Relaxed structures from a DFT study of SiH3N(CH3)2 adsorbed on Mo(321)

They can include metastable forms and reference structures, such as a clean host or a free molecule. Learned potentials proposed many of the starting structures, and made any amorphous part.

A slab (C2H9Mo66NSi), relaxed in rev-vdW-DF2 with the first 30 atoms held:
79
Lattice="9.9571 0 0 -1.9914 11.1768 0 0 0 25" pbc="T T F"
Mo 0 0 6
Mo 7.966 1.863 6
Mo 5.974 3.726 6
Mo 3.983 5.588 6
Mo 1.991 7.451 6
Mo 0 9.314 6
Mo 2.987 0.532 6.841
Mo 0.996 2.395 6.841
Mo 8.961 4.258 6.841
Mo 6.97 6.121 6.841
Mo 4.978 7.983 6.841
Mo 2.987 9.846 6.841
Mo 5.974 1.065 7.683
Mo 3.983 2.927 7.683
Mo 1.991 4.79 7.683
Mo 0 6.653 7.683
Mo 7.966 8.516 7.683
Mo 5.974 10.379 7.683
Mo 8.961 1.597 8.525
Mo 6.97 3.46 8.525
Mo 4.978 5.322 8.525
Mo 2.987 7.185 8.525
Mo 0.996 9.048 8.525
Mo -0.996 10.911 8.525
Mo 3.983 0.266 9.366
Mo 1.991 2.129 9.366
Mo 0 3.992 9.366
Mo 7.966 5.854 9.366
Mo 5.974 7.717 9.366
Mo 3.983 9.58 9.366
Mo 6.994 0.786 10.2
Mo 4.985 2.653 10.175
Mo 3.004 4.52 10.219
Mo 1.015 6.379 10.221
Mo -0.975 8.24 10.218
Mo 6.996 10.104 10.219
Mo 6.008 5.03 11.046
Mo 0.038 1.321 11.082
Mo 8.014 3.177 11.068
Mo 4.027 6.896 11.071
Mo 2.033 8.759 11.077
Mo 0.043 10.621 11.073
Mo 3.015 1.849 11.882
Mo 1.035 3.702 11.919
Mo -0.951 5.542 11.921
Mo 7.01 7.414 11.911
Mo 5.019 9.288 11.913
Mo 3.013 11.153 11.893
Mo 5.973 2.378 12.639
Mo 3.985 4.254 12.735
Mo 8.01 0.517 12.756
Mo 2.007 6.126 12.785
Mo 0.021 7.975 12.766
Mo 8.004 9.834 12.779
Mo 1.025 1.082 13.493
Mo 6.906 4.8 13.55
Mo 4.938 6.676 13.491
Mo 2.966 8.529 13.495
Mo 1.017 10.417 13.498
Mo 8.933 2.894 13.623
Mo 2.012 3.447 14.234
Mo 0.006 5.319 14.224
Mo 7.943 7.179 14.217
Mo 5.953 9.027 14.235
Mo 3.988 1.666 14.293
Mo 4.052 10.936 14.255
Si 6.52 2.422 15.06
H 6.381 4.159 15.212
H 6.428 0.794 15.732
H 5.017 2.53 15.771
H 8.652 0.496 15.851
N 8.174 2.571 15.879
H 7.919 4.612 16.444
C 8.792 1.374 16.492
H -0.082 1.55 16.606
C 8.399 3.697 16.811
H -0.471 3.876 16.908
H 8.353 1.177 17.487
H 7.998 3.455 17.813

A slab (C2H9Mo66NSi), relaxed in rev-vdW-DF2 with the first 30 atoms held:
79
Lattice="9.9571 0 0 -1.9914 11.1768 0 0 0 25" pbc="T T F"
Mo 0 0 6
Mo 7.966 1.863 6
Mo 5.974 3.726 6
Mo 3.983 5.588 6
Mo 1.991 7.451 6
Mo 0 9.314 6
Mo 2.987 0.532 6.841
Mo 0.996 2.395 6.841
Mo 8.961 4.258 6.841
Mo 6.97 6.121 6.841
Mo 4.978 7.983 6.841
Mo 2.987 9.846 6.841
Mo 5.974 1.065 7.683
Mo 3.983 2.927 7.683
Mo 1.991 4.79 7.683
Mo 0 6.653 7.683
Mo 7.966 8.516 7.683
Mo 5.974 10.379 7.683
Mo 8.961 1.597 8.525
Mo 6.97 3.46 8.525
Mo 4.978 5.322 8.525
Mo 2.987 7.185 8.525
Mo 0.996 9.048 8.525
Mo -0.996 10.911 8.525
Mo 3.983 0.266 9.366
Mo 1.991 2.129 9.366
Mo 0 3.992 9.366
Mo 7.966 5.854 9.366
Mo 5.974 7.717 9.366
Mo 3.983 9.58 9.366
Mo 6.975 0.789 10.175
Mo 4.993 2.659 10.221
Mo 3.007 4.518 10.22
Mo 1.019 6.378 10.22
Mo -0.97 8.239 10.218
Mo 6.99 10.104 10.2
Mo 7.999 3.166 11.047
Mo 0.041 1.316 11.062
Mo 6.018 5.033 11.071
Mo 4.027 6.897 11.081
Mo 2.038 8.76 11.074
Mo 0.04 10.63 11.074
Mo 3.026 1.841 11.915
Mo 1.039 3.684 11.922
Mo -0.955 5.55 11.916
Mo 7.012 7.424 11.909
Mo 5.006 9.298 11.898
Mo 3.012 11.161 11.867
Mo 7.953 0.523 12.658
Mo 5.976 2.392 12.733
Mo 8.015 9.819 12.746
Mo 4.002 4.262 12.787
Mo 2.02 6.107 12.768
Mo 0.047 7.968 12.778
Mo 6.937 4.815 13.483
Mo 4.964 6.667 13.494
Mo 3.013 8.575 13.506
Mo 1.026 10.384 13.491
Mo 0.951 1.03 13.572
Mo 8.921 2.937 13.578
Mo 3.972 1.576 14.217
Mo 1.982 3.454 14.23
Mo -0.019 5.312 14.232
Mo 7.963 7.168 14.237
Mo 6.073 9.078 14.246
Mo 4.016 10.957 14.312
Si 8.605 0.577 15.054
H 8.643 2.333 15.297
H 0.277 0.666 15.375
H 6.811 10.166 15.604
H 6.597 2.663 15.838
N 7.084 0.622 16.193
C 6.586 1.933 16.658
H 5.55 1.824 17.023
H 5.391 9.863 17.044
C 5.019 10.855 17.33
H 7.21 2.317 17.487
H 3.971 10.751 17.657
H 7.609 0.051 18.182

A slab (C2H9Mo66NSi), relaxed in rev-vdW-DF2 with the first 30 atoms held:
79
Lattice="9.9571 0 0 -1.9914 11.1768 0 0 0 25" pbc="T T F"
Mo 0 0 6
Mo 7.966 1.863 6
Mo 5.974 3.726 6
Mo 3.983 5.588 6
Mo 1.991 7.451 6
Mo 0 9.314 6
Mo 2.987 0.532 6.841
Mo 0.996 2.395 6.841
Mo 8.961 4.258 6.841
Mo 6.97 6.121 6.841
Mo 4.978 7.983 6.841
Mo 2.987 9.846 6.841
Mo 5.974 1.065 7.683
Mo 3.983 2.927 7.683
Mo 1.991 4.79 7.683
Mo 0 6.653 7.683
Mo 7.966 8.516 7.683
Mo 5.974 10.379 7.683
Mo 8.961 1.597 8.525
Mo 6.97 3.46 8.525
Mo 4.978 5.322 8.525
Mo 2.987 7.185 8.525
Mo 0.996 9.048 8.525
Mo -0.996 10.911 8.525
Mo 3.983 0.266 9.366
Mo 1.991 2.129 9.366
Mo 0 3.992 9.366
Mo 7.966 5.854 9.366
Mo 5.974 7.717 9.366
Mo 3.983 9.58 9.366
Mo 6.992 0.783 10.2
Mo 4.983 2.655 10.173
Mo 3.006 4.525 10.219
Mo 1.015 6.382 10.222
Mo -0.974 8.239 10.218
Mo 6.996 10.102 10.222
Mo 0.041 1.316 11.074
Mo 8.002 3.177 11.053
Mo 6.012 5.032 11.063
Mo 4.026 6.9 11.075
Mo 2.035 8.759 11.078
Mo 0.048 10.619 11.075
Mo 3.012 1.85 11.864
Mo 1.041 3.707 11.906
Mo -0.956 5.543 11.926
Mo 7.013 7.414 11.92
Mo 5.015 9.291 11.915
Mo 3.02 11.146 11.904
Mo 5.977 2.386 12.631
Mo 3.984 4.264 12.734
Mo 7.993 0.496 12.765
Mo 2.01 6.125 12.788
Mo 0.032 7.972 12.768
Mo 8.009 9.833 12.777
Mo 1.018 1.075 13.479
Mo 4.943 6.674 13.495
Mo 2.979 8.551 13.506
Mo 1.014 10.408 13.5
Mo 8.906 2.889 13.564
Mo 6.91 4.819 13.586
Mo 4.014 1.662 14.229
Mo 1.977 3.457 14.224
Mo -0.01 5.302 14.227
Mo 7.951 7.178 14.236
Mo 5.964 9.021 14.239
Mo 4.102 10.926 14.318
Si 6.579 2.491 15.041
H 8.293 2.69 15.288
H 6.507 4.132 15.385
H 4.92 2.627 15.562
H 8.78 0.71 15.941
N 6.688 1.016 16.192
C 8.014 0.626 16.722
H 4.703 1.176 16.969
H 5.985 10.756 17.068
C 5.708 0.877 17.293
H 8.293 1.27 17.577
H 3.678 11.002 17.618
H 6.003 1.503 18.156

A slab (C2H9Mo66NSi), relaxed in rev-vdW-DF2 with the first 30 atoms held:
79
Lattice="9.9571 0 0 -1.9914 11.1768 0 0 0 25" pbc="T T F"
Mo 0 0 6
Mo 7.966 1.863 6
Mo 5.974 3.726 6
Mo 3.983 5.588 6
Mo 1.991 7.451 6
Mo 0 9.314 6
Mo 2.987 0.532 6.841
Mo 0.996 2.395 6.841
Mo 8.961 4.258 6.841
Mo 6.97 6.121 6.841
Mo 4.978 7.983 6.841
Mo 2.987 9.846 6.841
Mo 5.974 1.065 7.683
Mo 3.983 2.927 7.683
Mo 1.991 4.79 7.683
Mo 0 6.653 7.683
Mo 7.966 8.516 7.683
Mo 5.974 10.379 7.683
Mo 8.961 1.597 8.525
Mo 6.97 3.46 8.525
Mo 4.978 5.322 8.525
Mo 2.987 7.185 8.525
Mo 0.996 9.048 8.525
Mo -0.996 10.911 8.525
Mo 3.983 0.266 9.366
Mo 1.991 2.129 9.366
Mo 0 3.992 9.366
Mo 7.966 5.854 9.366
Mo 5.974 7.717 9.366
Mo 3.983 9.58 9.366
Mo 6.989 0.791 10.212
Mo 4.996 2.655 10.209
Mo 3.008 4.527 10.212
Mo 1.021 6.387 10.221
Mo -0.971 8.247 10.22
Mo 6.99 10.101 10.216
Mo 0.034 1.301 11.069
Mo 8.001 3.168 11.062
Mo 6.012 5.035 11.059
Mo 4.02 6.916 11.085
Mo 2.033 8.761 11.063
Mo 0.041 10.62 11.068
Mo 3.003 1.868 11.869
Mo 1.033 3.704 11.895
Mo -0.964 5.566 11.895
Mo 7.012 7.442 11.921
Mo 5.004 9.317 11.909
Mo 3.004 11.156 11.895
Mo 2.013 6.117 12.75
Mo 8.004 0.499 12.765
Mo 5.984 2.378 12.76
Mo 3.999 4.24 12.763
Mo 0.026 7.969 12.769
Mo 8.017 9.835 12.774
Mo 0.988 1.108 13.475
Mo 8.915 2.937 13.476
Mo 6.938 4.797 13.472
Mo 4.984 6.651 13.466
Mo 1.012 10.428 13.456
Mo 2.978 8.522 13.612
Mo 1.976 3.422 14.221
Mo -0.039 5.289 14.197
Mo 7.964 7.149 14.238
Mo 3.981 1.633 14.282
Mo 5.995 9.011 14.278
Mo 3.947 10.976 14.29
H 5.044 0.77 15.62
H 4.253 6.327 15.885
N 2.878 7.964 15.894
H 2.537 5.877 16.069
H 5.533 8.42 16.067
Si 4.143 9.278 16.111
H 0.804 7.644 16.205
H 1.315 9.347 16.311
C 3.296 6.628 16.352
C 1.606 8.315 16.561
H 3.435 6.618 17.451
H 4.1 9.557 17.593
H 1.703 8.222 17.659

A slab (C2H9Mo66NSi), relaxed in rev-vdW-DF2 with the first 30 atoms held:
79
Lattice="9.9571 0 0 -1.9914 11.1768 0 0 0 25" pbc="T T F"
Mo 0 0 6
Mo 7.966 1.863 6
Mo 5.974 3.726 6
Mo 3.983 5.588 6
Mo 1.991 7.451 6
Mo 0 9.314 6
Mo 2.987 0.532 6.841
Mo 0.996 2.395 6.841
Mo 8.961 4.258 6.841
Mo 6.97 6.121 6.841
Mo 4.978 7.983 6.841
Mo 2.987 9.846 6.841
Mo 5.974 1.065 7.683
Mo 3.983 2.927 7.683
Mo 1.991 4.79 7.683
Mo 0 6.653 7.683
Mo 7.966 8.516 7.683
Mo 5.974 10.379 7.683
Mo 8.961 1.597 8.525
Mo 6.97 3.46 8.525
Mo 4.978 5.322 8.525
Mo 2.987 7.185 8.525
Mo 0.996 9.048 8.525
Mo -0.996 10.911 8.525
Mo 3.983 0.266 9.366
Mo 1.991 2.129 9.366
Mo 0 3.992 9.366
Mo 7.966 5.854 9.366
Mo 5.974 7.717 9.366
Mo 3.983 9.58 9.366
Mo 6.995 0.791 10.213
Mo 5.004 2.655 10.216
Mo 3.013 4.517 10.228
Mo 1.015 6.376 10.219
Mo -0.975 8.24 10.208
Mo 6.991 10.103 10.207
Mo 4.007 6.897 11.039
Mo 0.041 1.303 11.061
Mo 8 3.188 11.079
Mo 6.014 5.035 11.085
Mo 2.041 8.753 11.075
Mo 0.039 10.622 11.068
Mo 3.025 1.832 11.896
Mo 1.027 3.702 11.902
Mo -0.963 5.587 11.941
Mo 7.006 7.424 11.873
Mo 5.021 9.292 11.907
Mo 3.035 11.151 11.901
Mo 3.999 4.238 12.74
Mo 8 0.516 12.768
Mo 6 2.383 12.765
Mo 2.02 6.103 12.768
Mo 0.079 7.992 12.752
Mo 7.995 9.807 12.764
Mo 0.962 1.075 13.483
Mo 8.951 2.927 13.476
Mo 4.993 6.689 13.526
Mo 2.978 8.559 13.495
Mo 0.971 10.408 13.495
Mo 6.961 4.707 13.603
Mo 3.964 1.555 14.216
Mo 1.96 3.425 14.2
Mo 0.01 5.334 14.234
Mo 5.958 9.095 14.242
Mo 3.983 10.883 14.233
Mo 8.002 7.225 14.266
H 4.547 6.179 15.234
H 4.377 4.108 15.791
Si 6.162 6.361 15.79
N 6.453 4.535 15.903
H 7.847 6.66 16.01
H 5.429 2.697 16.159
C 5.269 3.782 16.345
H 7.797 3.017 16.529
H 8.494 4.662 16.509
C 7.588 4.082 16.734
H 5.755 6.78 17.177
H 5.096 3.925 17.429
H 7.354 4.201 17.809
